Relaxed structures from a DFT study of the aqueous cleavage of the Si-O bond of Si(OSiH3)3-OH (a cluster model of SiO2) by water (helped by H3PO4); 3 further explicit waters

They can include metastable forms and fragments. Learned potentials proposed many of the starting structures.

The reactants' complex (21 H, 12 O, 1 P and 4 Si atoms, singlet), relaxed in B3LYP-D4 in a continuum of water:
38
pbc="F F F"
Si -0.316 -1.402 4.585
O -0.285 -0.283 3.372
Si -0.242 0.05 1.791
O -1.244 1.266 1.467
Si -2.523 2.11 0.874
O 1.26 0.548 1.367
Si 2.853 0.255 1.754
O -0.626 -1.307 0.974
O 2.036 -0.032 -4.4
O -2.259 -1.191 -2.477
P -0.833 -0.558 -2.463
O -0.416 -0.655 -3.966
O -1.04 0.952 -2.086
O 0.134 -1.229 -1.532
O 2.762 -0.466 -1.822
O -3.146 -1.78 -0.126
O 0.926 2.184 -0.953
H 1.006 -2.066 4.678
H -0.615 -0.69 5.847
H -1.364 -2.412 4.308
H -3.436 1.206 0.139
H -2.025 3.176 -0.024
H -3.243 2.72 2.016
H 3.671 1.219 0.991
H 3.207 -1.137 1.395
H 3.039 0.457 3.21
H -0.299 -1.349 0.026
H 2.429 -0.149 -3.494
H 2.147 0.908 -4.613
H -2.648 -1.405 -1.553
H 0.555 -0.381 -4.17
H -0.252 1.43 -1.649
H 3.341 -1.226 -1.667
H 1.854 -0.784 -1.606
H -2.349 -1.628 0.431
H -3.798 -1.128 0.177
H 0.639 3.071 -0.685
H 1.102 1.708 -0.116

The products' complex (21 H, 12 O, 1 P and 4 Si atoms, singlet), relaxed in B3LYP-D4 in a continuum of water:
38
pbc="F F F"
Si -1.397 -0.06 4.73
O -1.124 -0.54 3.175
Si -0.602 -0.157 1.69
O -0.917 1.391 1.374
Si -1.659 2.695 0.7
O 1.01 -0.372 1.599
Si 2.237 -1.378 2.085
O -3.594 -0.699 -0.509
O 2.468 -0.145 -4.206
O -2.245 -0.078 -2.801
P -0.764 -0.087 -2.68
O -0.094 -0.269 -4.078
O -0.249 1.234 -2.014
O -0.194 -1.293 -1.816
O 2.647 -1.253 -1.723
O -1.274 -1.151 0.586
O 1.964 1.204 -0.707
H -0.108 0.022 5.456
H -2.057 1.267 4.734
H -2.273 -1.068 5.367
H -2.702 2.256 -0.254
H -0.647 3.528 0.015
H -2.287 3.478 1.791
H 3.509 -0.733 1.698
H 2.099 -2.69 1.412
H 2.173 -1.557 3.554
H -4.021 0.101 -0.164
H 2.716 -0.551 -3.34
H 2.792 0.769 -4.165
H -3.201 -0.427 -1.377
H 0.928 -0.186 -4.133
H 0.647 1.215 -1.513
H 3.184 -1.981 -1.375
H 1.713 -1.544 -1.68
H -2.221 -0.986 0.271
H -0.553 -1.313 -0.877
H 1.7 0.978 0.203
H 2.394 0.378 -1.03

An intermediate (21 H, 12 O, 1 P and 4 Si atoms, singlet), relaxed in B3LYP-D4 in a continuum of water:
38
pbc="F F F"
Si -1.552 -1.044 4.412
O -0.915 -1.132 2.89
Si -0.982 -0.143 1.58
O -1.965 1.058 2.263
Si -1.804 2.639 2.659
O 0.316 0.834 1.233
Si 1.933 0.845 1.609
O -2.029 -0.506 0.327
O 2.114 -1.591 -5.142
O -1.676 -1.216 -2.161
P -0.273 -0.776 -2.711
O -0.193 -1.529 -4.068
O -0.319 0.748 -3.081
O 0.827 -1.08 -1.737
O 3.365 -1.168 -2.776
O 0.178 -1.593 0.743
O -0.142 2.384 -1.091
H -1.106 0.19 5.102
H -3.033 -1.08 4.368
H -1.053 -2.227 5.15
H -2.996 3.036 3.447
H -1.725 3.49 1.444
H -0.586 2.872 3.477
H 2.719 0.254 0.503
H 2.159 0.083 2.858
H 2.326 2.26 1.796
H -2.834 0.037 0.352
H 2.693 -1.436 -4.348
H 2.276 -0.839 -5.735
H -1.827 -0.976 -1.192
H 0.729 -1.532 -4.539
H -0.257 1.392 -2.29
H 3.83 -1.944 -2.427
H 2.501 -1.147 -2.299
H -0.171 -2.495 0.813
H 0.442 -1.45 -0.216
H -0.95 2.903 -0.953
H -0.019 1.878 -0.26

An intermediate (21 H, 12 O, 1 P and 4 Si atoms, singlet), relaxed in B3LYP-D4 in a continuum of water:
38
pbc="F F F"
Si -2.139 -1.146 1.312
O -0.588 -0.886 0.789
Si 0.235 -1.039 -0.655
O 1.275 -2.284 -0.124
Si 1.439 -3.142 1.261
O -0.438 -1.89 -1.895
Si -0.222 -3.438 -2.432
O -0.94 0.412 -1.281
O 0.704 0.901 2.521
O 1.442 2.615 -1.293
P 0.824 3.4 -0.076
O 0.872 4.856 -0.319
O 1.606 3.003 1.232
O -0.625 2.778 0.076
O -1.463 2.635 2.497
O -0.172 1.533 -3.555
O 1.476 0.047 -0.949
H -2.961 0.07 1.111
H -2.729 -2.279 0.561
H -2.067 -1.465 2.754
H 2.439 -4.21 1.022
H 1.912 -2.282 2.377
H 0.156 -3.771 1.668
H -1.175 -3.631 -3.55
H -0.52 -4.421 -1.363
H 1.159 -3.645 -2.927
H -0.739 0.747 -2.204
H 0.351 0.192 1.941
H -0.803 1.967 2.786
H 1.479 1.609 -1.173
H -0.918 1.224 -0.719
H 1.317 2.154 1.698
H 2.354 -0.3 -0.731
H -2.329 2.209 2.591
H 0.375 2.201 -3.102
H -0.845 2.041 -4.035
H 1.281 0.464 3.166
H -1.022 2.77 1.022
